Relaxed structures: C2/m NbSb2(001) on Pmc21 AlGaN2(010) [wurtzite (10-10)]

5 cells of NbSb2(001) on 6 of AlGaN2(010), with [100] along [001]; the film is strained by +3.1% and −0.8% in the plane and −0.6% along its normal. The learned potential PET-MAD placed the film on the substrate, for up to three pairs of terminations. DFT then relaxed up to 6 Å on each side of the interface, with the rest of the substrate held and the rest of the film rigid, and the same atoms of each slab alone.

The interface (48 Al, 48 Ga, 96 N, 20 Nb and 40 Sb atoms), relaxed in r2SCAN+rVV10:
252
Lattice="0 10.1755 0 -9.4244 -5.0877 0 0 0 48" pbc="T T F"
N -6.283 -3.123 6.818
N -6.283 1.965 6.818
N -3.141 1.965 6.818
N 0 1.965 6.818
N -3.141 7.052 6.818
N 0 7.052 6.818
Ga -6.283 0.17 7.032
Ga -3.142 0.17 7.032
Ga 0 0.17 7.032
Ga -6.283 5.258 7.032
Ga -3.142 5.258 7.032
Ga 0 5.258 7.032
Al -7.853 -2.557 7.58
Al -7.853 2.531 7.58
Al -4.711 2.531 7.58
Al -1.57 2.531 7.58
Al -4.711 7.619 7.58
Al -1.57 7.619 7.58
N -7.853 -0.666 7.687
N -4.712 -0.666 7.687
N -1.57 -0.666 7.687
N -7.853 4.422 7.687
N -4.712 4.422 7.687
N -1.57 4.422 7.687
N -7.854 -3.193 9.422
N -7.854 1.895 9.422
N -4.713 1.895 9.422
N -1.571 1.895 9.422
N -4.713 6.983 9.422
N -1.571 6.983 9.422
Al -7.854 0.012 9.506
Al -4.712 0.012 9.506
Al -1.571 0.012 9.506
Al -7.854 5.1 9.506
Al -4.712 5.1 9.506
Al -1.571 5.1 9.506
Ga -6.283 -2.558 10.35
N -6.283 -0.589 10.331
N -3.142 -0.589 10.331
Ga -6.283 2.53 10.35
Ga -3.142 2.53 10.35
Ga 0 2.53 10.35
N -6.283 4.499 10.331
N -3.142 4.499 10.331
N 0 4.499 10.331
Ga -3.142 7.618 10.35
Ga 0 7.618 10.35
N 0 9.587 10.331
N -6.283 -3.124 12.219
Ga -6.283 0.002 12.189
Ga -3.141 0.002 12.189
Ga 0 0.002 12.189
N -6.283 1.963 12.219
N -3.141 1.963 12.219
N 0 1.963 12.219
Ga -6.283 5.09 12.189
Ga -3.141 5.09 12.189
Ga 0 5.09 12.189
N -3.141 7.051 12.219
N 0 7.051 12.219
Al -7.854 -2.544 13.091
Al -4.712 -2.544 13.091
N -7.854 -0.655 13.128
N -4.712 -0.655 13.128
N -1.571 -0.655 13.128
Al -7.854 2.544 13.091
Al -4.712 2.544 13.091
Al -1.571 2.544 13.091
N -7.854 4.433 13.128
N -4.712 4.433 13.128
N -1.571 4.433 13.128
Al -1.571 7.632 13.091
N -7.854 -3.199 14.856
Al -7.854 0 14.893
Al -4.712 0 14.893
Al -1.571 0 14.893
N -7.854 1.889 14.856
N -4.712 1.889 14.856
N -1.571 1.889 14.856
Al -7.854 5.088 14.893
Al -4.712 5.088 14.893
Al -1.571 5.088 14.893
N -4.712 6.976 14.856
N -1.571 6.977 14.856
Ga -6.283 -2.542 15.794
N -6.283 -0.58 15.765
N -3.141 -0.58 15.765
Ga -6.283 2.546 15.794
Ga -3.141 2.546 15.794
Ga 0 2.546 15.794
N -6.283 4.507 15.765
N -3.141 4.507 15.765
N 0 4.507 15.765
Ga -3.141 7.634 15.794
Ga 0 7.634 15.794
N 0 9.595 15.765
Ga -6.283 0.002 17.625
Ga -3.141 0.002 17.625
Ga 0 0.002 17.625
Ga -6.283 5.09 17.625
Ga -3.141 5.09 17.625
Ga 0 5.09 17.625
N -6.283 -3.124 17.654
N -6.283 1.963 17.654
N -3.141 1.963 17.654
N 0 1.963 17.654
N -3.141 7.051 17.654
N 0 7.051 17.654
Al -7.854 -2.544 18.526
Al -4.712 -2.544 18.526
Al -7.854 2.544 18.526
Al -4.712 2.544 18.526
Al -1.571 2.544 18.526
Al -1.571 7.632 18.526
N -7.854 -0.655 18.563
N -4.712 -0.655 18.563
N -1.571 -0.655 18.563
N -7.854 4.433 18.563
N -4.712 4.433 18.563
N -1.571 4.433 18.563
N -7.854 -3.199 20.291
Al -7.854 0 20.328
Al -4.712 0 20.328
Al -1.571 0 20.328
N -7.854 1.889 20.291
N -4.712 1.889 20.291
N -1.571 1.889 20.291
Al -7.854 5.088 20.328
Al -4.712 5.088 20.328
Al -1.571 5.088 20.328
N -4.712 6.976 20.291
N -1.571 6.977 20.291
Ga -6.283 -2.542 21.229
N -6.283 -0.58 21.2
N -3.141 -0.58 21.2
Ga -6.283 2.546 21.229
Ga -3.141 2.546 21.229
Ga 0 2.546 21.229
N -6.283 4.507 21.2
N -3.141 4.507 21.2
N 0 4.507 21.2
Ga -3.141 7.634 21.229
Ga 0 7.634 21.229
N 0 9.595 21.2
Ga 0 5.093 23.048
N -6.28 -3.129 23.077
Ga -6.29 0.001 23.061
Ga -3.15 -0.001 23.068
N -6.285 1.96 23.081
N -3.144 1.959 23.077
N 0.001 1.955 23.072
Ga -6.273 5.086 23.068
Ga -3.134 5.089 23.06
N -3.139 7.048 23.081
N 0 7.049 23.08
Ga 0 10.173 23.066
Al -7.855 -2.553 23.931
Al -4.712 -2.543 23.943
Al -4.712 2.545 23.942
Al -1.569 2.534 23.931
Al -7.854 2.556 23.944
Al -1.569 7.644 23.944
N -7.868 -0.659 23.997
N -4.73 -0.655 24.009
N -1.577 -0.651 23.999
N -7.847 4.436 23.999
N -4.694 4.433 24.009
N -1.556 4.428 23.997
N -7.864 -3.243 25.685
N -1.56 1.845 25.684
N -7.852 1.891 25.7
N -4.698 1.87 25.701
N -4.726 6.958 25.701
N -1.571 6.979 25.7
Al -7.895 0.018 25.762
Al -4.77 -0.014 25.798
Al -1.589 -0.039 25.797
Al -7.833 5.049 25.797
Al -4.653 5.075 25.797
Al -1.529 5.106 25.76
Ga -6.311 -2.544 26.596
N -3.188 -0.599 26.64
Ga -6.265 2.502 26.647
Ga -3.114 2.543 26.594
Ga 0 2.556 26.582
N -6.234 4.489 26.641
Ga -3.158 7.589 26.649
N 0.001 9.569 26.639
N -6.367 -0.587 26.671
Ga -9.423 2.487 26.678
N -3.055 4.5 26.672
N -0.001 4.493 26.734
Nb -7.553 -0.908 28.579
Nb -1.858 4.181 28.575
Nb -3.687 -0.921 28.689
Nb -9.417 4.161 28.725
Nb -5.718 4.171 28.687
Sb -7.561 2.024 29.138
Sb -1.846 7.109 29.137
Sb -9.415 -3.085 29.179
Sb -3.797 2.032 29.154
Sb -5.607 7.118 29.153
Sb -5.663 -0.189 30.731
Sb -3.733 4.899 30.731
Sb -9.411 -0.184 30.754
Sb -1.882 -0.19 30.802
Sb -7.511 4.898 30.801
Nb -7.51 -2.328 31.269
Nb -9.414 2.739 31.339
Nb -5.668 2.736 31.321
Nb -1.887 2.76 31.27
Nb -3.732 7.824 31.321
Sb -9.412 -3.225 33.285
Sb -7.527 1.863 33.285
Sb -3.758 1.863 33.285
Sb -5.643 6.95 33.285
Sb -1.873 6.95 33.285
Sb -7.528 -0.889 33.834
Sb -3.758 -0.889 33.834
Sb -9.413 4.198 33.834
Sb -5.643 4.198 33.834
Sb -1.873 4.198 33.834
Nb -9.412 -1.769 35.792
Nb -5.642 -1.769 35.792
Nb -7.527 3.319 35.792
Nb -3.757 3.319 35.792
Nb -1.873 8.406 35.792
Sb -7.527 -3.946 36.364
Sb -9.412 1.142 36.364
Sb -5.642 1.142 36.364
Sb -1.873 1.142 36.364
Sb -3.757 6.23 36.364
Sb -7.527 -1.12 37.988
Sb -3.757 -1.12 37.988
Sb -9.412 3.968 37.988
Sb -5.642 3.968 37.988
Sb -1.872 3.967 37.988
Nb -9.411 -3.303 38.523
Nb -7.526 1.784 38.523
Nb -3.756 1.784 38.523
Nb -5.641 6.872 38.523
Nb -1.872 6.872 38.523
Sb -9.413 0.8 40.493
Sb -5.643 0.8 40.493
Sb -1.873 0.799 40.493
Sb -7.528 5.887 40.493
Sb -3.758 5.887 40.493
Sb -9.413 -2.172 41.217
Sb -5.643 -2.172 41.217
Sb -7.528 2.916 41.217
Sb -3.758 2.916 41.217
Sb -1.873 8.003 41.217

The strained slab of C2/m NbSb2(001) alone (20 Nb and 40 Sb atoms), relaxed in r2SCAN+rVV10:
60
Lattice="0 10.1755 0 -9.4244 -5.0877 0 0 0 25.6" pbc="T T F"
Sb -9.413 -3.142 6.599
Sb -7.528 1.945 6.599
Sb -3.758 1.945 6.599
Sb -5.643 7.033 6.599
Sb -1.873 7.033 6.599
Nb -7.526 -1.034 6.657
Nb -3.756 -1.034 6.657
Nb -9.41 4.054 6.657
Nb -5.641 4.054 6.657
Nb -1.871 4.054 6.657
Sb -9.407 -0.175 8.554
Sb -5.638 -0.175 8.554
Sb -1.868 -0.175 8.554
Sb -7.522 4.913 8.554
Sb -3.753 4.913 8.554
Nb -7.525 -2.358 8.997
Nb -9.41 2.73 8.997
Nb -5.64 2.73 8.997
Nb -1.87 2.73 8.997
Nb -3.755 7.817 8.997
Sb -9.41 -3.255 11.017
Sb -7.525 1.832 11.017
Sb -3.755 1.832 11.017
Sb -5.64 6.92 11.017
Sb -1.87 6.92 11.017
Sb -7.525 -0.92 11.567
Sb -3.755 -0.92 11.567
Sb -9.41 4.168 11.567
Sb -5.64 4.168 11.567
Sb -1.871 4.168 11.567
Nb -9.409 -1.799 13.525
Nb -5.64 -1.799 13.525
Nb -7.524 3.288 13.525
Nb -3.755 3.288 13.525
Nb -1.87 8.376 13.525
Sb -7.524 -3.976 14.097
Sb -9.409 1.112 14.097
Sb -5.64 1.112 14.097
Sb -1.87 1.112 14.097
Sb -3.755 6.199 14.097
Sb -7.524 -1.151 15.721
Sb -3.754 -1.151 15.721
Sb -9.409 3.937 15.721
Sb -5.639 3.937 15.721
Sb -1.869 3.937 15.721
Nb -9.409 -3.334 16.256
Nb -7.524 1.754 16.256
Nb -3.754 1.754 16.256
Nb -5.639 6.842 16.256
Nb -1.869 6.842 16.256
Sb -9.41 0.769 18.226
Sb -5.64 0.769 18.226
Sb -1.871 0.769 18.226
Sb -7.525 5.857 18.226
Sb -3.755 5.857 18.226
Sb -9.41 -2.203 18.95
Sb -5.64 -2.203 18.95
Sb -7.525 2.885 18.95
Sb -3.755 2.885 18.95
Sb -1.871 7.973 18.95

The interface (48 Al, 48 Ga, 96 N, 20 Nb and 40 Sb atoms), relaxed in r2SCAN+rVV10:
252
Lattice="0 10.1755 0 -9.4244 -5.0877 0 0 0 50.4" pbc="T T F"
N -6.283 -3.123 7.531
N -6.283 1.965 7.531
N -3.141 1.965 7.531
N 0 1.965 7.531
N -3.141 7.052 7.531
N 0 7.052 7.531
Ga -6.283 0.17 7.744
Ga -3.142 0.17 7.744
Ga 0 0.17 7.744
Ga -6.283 5.258 7.744
Ga -3.142 5.258 7.744
Ga 0 5.258 7.744
Al -7.853 -2.557 8.293
Al -7.853 2.531 8.293
Al -4.711 2.531 8.293
Al -1.57 2.531 8.293
Al -4.711 7.619 8.293
Al -1.57 7.619 8.293
N -7.853 -0.666 8.4
N -4.712 -0.666 8.4
N -1.57 -0.666 8.4
N -7.853 4.422 8.4
N -4.712 4.422 8.4
N -1.57 4.422 8.4
N -7.854 -3.193 10.135
N -7.854 1.895 10.135
N -4.713 1.895 10.135
N -1.571 1.895 10.135
N -4.713 6.983 10.135
N -1.571 6.983 10.135
Al -7.854 0.012 10.219
Al -4.712 0.012 10.219
Al -1.571 0.012 10.219
Al -7.854 5.1 10.219
Al -4.712 5.1 10.219
Al -1.571 5.1 10.219
N -6.283 -0.589 11.044
N -3.142 -0.589 11.044
N -6.283 4.499 11.044
N -3.142 4.499 11.044
N 0 4.499 11.044
N 0 9.587 11.044
Ga -6.283 -2.558 11.063
Ga -6.283 2.53 11.063
Ga -3.142 2.53 11.063
Ga 0 2.53 11.063
Ga -3.142 7.618 11.063
Ga 0 7.618 11.063
N -6.283 -3.124 12.931
Ga -6.283 0.002 12.902
Ga -3.141 0.002 12.902
Ga 0 0.002 12.902
N -6.283 1.963 12.931
N -3.141 1.963 12.931
N 0 1.963 12.931
Ga -6.283 5.09 12.902
Ga -3.141 5.09 12.902
Ga 0 5.09 12.902
N -3.141 7.051 12.931
N 0 7.051 12.931
Al -7.854 -2.544 13.803
Al -4.712 -2.544 13.803
N -7.854 -0.655 13.841
N -4.712 -0.655 13.841
N -1.571 -0.655 13.841
Al -7.854 2.544 13.803
Al -4.712 2.544 13.803
Al -1.571 2.544 13.803
N -7.854 4.433 13.841
N -4.712 4.433 13.841
N -1.571 4.433 13.841
Al -1.571 7.632 13.803
N -7.854 -3.199 15.568
Al -7.854 0 15.606
Al -4.712 0 15.606
Al -1.571 0 15.606
N -7.854 1.889 15.568
N -4.712 1.889 15.568
N -1.571 1.889 15.568
Al -7.854 5.088 15.606
Al -4.712 5.088 15.606
Al -1.571 5.088 15.606
N -4.712 6.976 15.568
N -1.571 6.977 15.568
Ga -6.283 -2.542 16.507
N -6.283 -0.58 16.478
N -3.141 -0.58 16.478
Ga -6.283 2.546 16.507
Ga -3.141 2.546 16.507
Ga 0 2.546 16.507
N -6.283 4.507 16.478
N -3.141 4.507 16.478
N 0 4.507 16.478
Ga -3.141 7.634 16.507
Ga 0 7.634 16.507
N 0 9.595 16.478
Ga -6.283 0.002 18.337
Ga -3.141 0.002 18.337
Ga 0 0.002 18.337
Ga -6.283 5.09 18.337
Ga -3.141 5.09 18.337
Ga 0 5.09 18.337
N -6.283 -3.124 18.366
N -6.283 1.963 18.366
N -3.141 1.963 18.366
N 0 1.963 18.366
N -3.141 7.051 18.366
N 0 7.051 18.366
Al -7.854 -2.544 19.238
Al -4.712 -2.544 19.238
Al -7.854 2.544 19.238
Al -4.712 2.544 19.238
Al -1.571 2.544 19.238
Al -1.571 7.632 19.238
N -7.854 -0.655 19.276
N -4.712 -0.655 19.276
N -1.571 -0.655 19.276
N -7.854 4.433 19.276
N -4.712 4.433 19.276
N -1.571 4.433 19.276
N -7.854 -3.199 21.003
Al -7.854 0 21.041
Al -4.712 0 21.041
Al -1.571 0 21.041
N -7.854 1.889 21.003
N -4.712 1.889 21.003
N -1.571 1.889 21.003
Al -7.854 5.088 21.041
Al -4.712 5.088 21.041
Al -1.571 5.088 21.041
N -4.712 6.976 21.003
N -1.571 6.977 21.003
Ga -6.283 -2.542 21.942
N -6.283 -0.58 21.913
N -3.141 -0.58 21.913
Ga -6.283 2.546 21.942
Ga -3.141 2.546 21.942
Ga 0 2.546 21.942
N -6.283 4.507 21.913
N -3.141 4.507 21.913
N 0 4.507 21.913
Ga -3.141 7.634 21.942
Ga 0 7.634 21.942
N 0 9.595 21.913
N -6.283 -3.123 23.782
Ga -6.283 0.009 23.778
Ga -3.131 0.01 23.778
Ga -0.002 0.005 23.764
N -6.283 1.961 23.806
N -3.135 1.964 23.802
N -0.011 1.967 23.791
Ga -6.283 5.086 23.759
Ga -3.14 5.093 23.764
Ga -0.011 5.097 23.778
N -3.131 7.054 23.791
N -0.007 7.052 23.802
Al -7.864 -2.536 24.624
Al -4.703 -2.536 24.624
N -7.86 -0.649 24.724
N -4.706 -0.649 24.724
N -1.559 -0.64 24.731
Al -7.86 2.546 24.676
Al -4.707 2.546 24.676
Al -1.57 2.555 24.683
N -7.86 4.435 24.675
N -4.707 4.435 24.675
N -1.583 4.447 24.731
Al -1.572 7.643 24.683
N -7.841 -3.201 26.384
N -7.884 1.884 26.445
N -4.684 1.884 26.445
N -4.725 6.974 26.384
Al -7.893 0.012 26.498
Al -4.674 0.012 26.499
Al -1.511 0.01 26.508
N -1.542 1.913 26.454
Al -7.794 5.04 26.457
Al -4.774 5.04 26.457
Al -1.631 5.098 26.507
N -1.6 7.001 26.454
Ga -6.283 -2.473 27.137
N -6.283 4.428 27.291
Ga -9.398 -2.531 27.422
N -6.283 -0.589 27.378
N -3.094 -0.584 27.389
Ga -6.284 2.556 27.391
Ga -3.132 2.561 27.446
N -9.348 4.517 27.393
N -3.219 4.517 27.392
N -0.049 4.503 27.389
Ga -3.169 7.645 27.422
Ga -0.011 7.65 27.446
Sb -8.749 -4.377 29.223
Sb -3.815 5.794 29.22
Sb -6.286 0.605 29.303
Sb -2.867 0.597 29.274
Sb -0.275 5.686 29.274
Nb -6.283 4.924 30.95
Nb -4.477 -0.178 31.35
Nb -0.832 -0.192 31.277
Nb -2.305 4.898 31.275
Nb -8.091 -0.174 31.35
Sb -6.28 -2.409 31.587
Sb -8.176 2.774 31.597
Sb -4.389 2.772 31.597
Sb -0.603 2.683 31.687
Sb -2.536 7.773 31.68
Sb -8.132 5.56 33.232
Sb -4.422 5.559 33.232
Sb -6.282 0.514 33.424
Sb -2.549 0.501 33.401
Sb -0.584 5.587 33.404
Nb -6.281 3.419 33.799
Nb -8.146 -1.721 33.854
Nb -4.412 -1.716 33.856
Nb -2.526 3.393 33.86
Nb -0.606 8.481 33.859
Sb -6.281 -2.564 35.814
Sb -8.166 2.524 35.814
Sb -4.396 2.524 35.814
Sb -0.626 2.524 35.814
Sb -2.511 7.612 35.814
Sb -8.166 -0.228 36.363
Sb -4.396 -0.228 36.363
Sb -0.626 -0.228 36.363
Sb -6.281 4.86 36.363
Sb -2.511 4.86 36.363
Nb -6.281 -1.1 38.317
Nb -2.511 -1.099 38.317
Nb -8.166 3.988 38.317
Nb -4.396 3.988 38.317
Nb -0.627 3.988 38.317
Sb -8.166 -3.296 38.853
Sb -6.281 1.792 38.853
Sb -2.512 1.792 38.853
Sb -4.396 6.88 38.853
Sb -0.627 6.88 38.853
Sb -8.165 -0.461 40.55
Sb -4.395 -0.461 40.55
Sb -6.28 4.627 40.55
Sb -2.51 4.627 40.55
Sb -0.625 9.714 40.55
Nb -6.281 -2.67 41.013
Nb -8.166 2.418 41.013
Nb -4.396 2.418 41.013
Nb -0.627 2.418 41.013
Nb -2.512 7.505 41.013
Sb -8.169 -3.56 42.84
Sb -6.285 1.528 42.84
Sb -2.515 1.528 42.84
Sb -4.4 6.616 42.84
Sb -0.63 6.616 42.84

The strained slab of C2/m NbSb2(001) alone (20 Nb and 40 Sb atoms), relaxed in r2SCAN+rVV10:
60
Lattice="0 10.1755 0 -9.4244 -5.0877 0 0 0 26.88" pbc="T T F"
Sb -6.419 -0.483 6.683
Sb -2.379 -0.492 6.681
Sb -4.395 4.546 6.717
Sb -8.102 -3.98 6.835
Sb -0.701 6.212 6.836
Nb -4.399 -0.239 8.57
Nb -8.307 -0.105 8.608
Nb -0.495 -0.106 8.613
Nb -6.38 4.925 8.6
Nb -2.417 4.928 8.597
Sb -6.319 -2.393 9.023
Sb -4.398 2.64 8.985
Sb -2.479 7.786 9.024
Sb -8.168 2.747 9.075
Sb -0.633 2.746 9.076
Sb -6.304 0.521 10.71
Sb -2.492 0.52 10.713
Sb -4.395 5.615 10.678
Sb -8.151 5.606 10.816
Sb -0.642 5.605 10.815
Nb -8.198 -1.643 11.213
Nb -4.404 -1.619 11.206
Nb -6.292 3.438 11.214
Nb -2.509 3.438 11.218
Nb -0.593 8.533 11.214
Sb -6.283 -2.518 13.187
Sb -8.168 2.57 13.187
Sb -4.398 2.57 13.187
Sb -0.629 2.57 13.187
Sb -2.513 7.658 13.187
Sb -8.168 -0.182 13.737
Sb -4.399 -0.182 13.737
Sb -0.629 -0.182 13.737
Sb -6.284 4.906 13.737
Sb -2.514 4.906 13.737
Nb -6.284 -1.054 15.691
Nb -2.514 -1.054 15.691
Nb -8.169 4.034 15.691
Nb -4.399 4.034 15.691
Nb -0.629 4.034 15.691
Sb -8.169 -3.25 16.227
Sb -6.284 1.838 16.227
Sb -2.514 1.838 16.227
Sb -4.399 6.926 16.227
Sb -0.629 6.926 16.227
Sb -8.168 -0.416 17.923
Sb -4.398 -0.416 17.923
Sb -6.283 4.672 17.923
Sb -2.513 4.672 17.923
Sb -0.628 9.76 17.923
Nb -6.284 -2.624 18.387
Nb -8.169 2.463 18.387
Nb -4.399 2.463 18.387
Nb -0.629 2.463 18.387
Nb -2.514 7.551 18.387
Sb -8.172 -3.514 20.214
Sb -6.287 1.574 20.214
Sb -2.518 1.574 20.214
Sb -4.402 6.662 20.214
Sb -0.633 6.662 20.214
